Relaxed structures from a DFT study of the gas-phase ligand exchange NbCl5 + Zn(C2H5)2 → Nb(C2H5)Cl4 + Zn(C2H5)Cl

They can include metastable forms and fragments. Learned potentials proposed many of the starting structures.

The products' complex (4 C, 5 Cl, 10 H, 1 Nb and 1 Zn atoms, singlet), relaxed in ωB97X-D3(BJ):
21
pbc="F F F"
Nb 1.979 -0.762 0.551
Cl 2.242 -2.801 1.509
Cl 1.384 1.495 -0.478
Cl 4.108 -0.05 0.871
Cl 1.06 0.409 2.465
Cl -0.391 -1.284 0.162
Zn -0.583 1.108 0.742
C 2.177 -1.158 -1.513
H 2.545 -2.193 -1.321
H 3.061 -0.545 -1.758
C 1.144 -1.113 -2.62
H 0.325 -1.82 -2.435
H 0.716 -0.103 -2.7
H 1.606 -1.363 -3.589
C -2.328 1.939 1.056
H -2.182 2.82 1.704
H -2.713 2.326 0.098
C -3.337 0.97 1.688
H -3.51 0.088 1.05
H -2.986 0.593 2.663
H -4.319 1.446 1.858
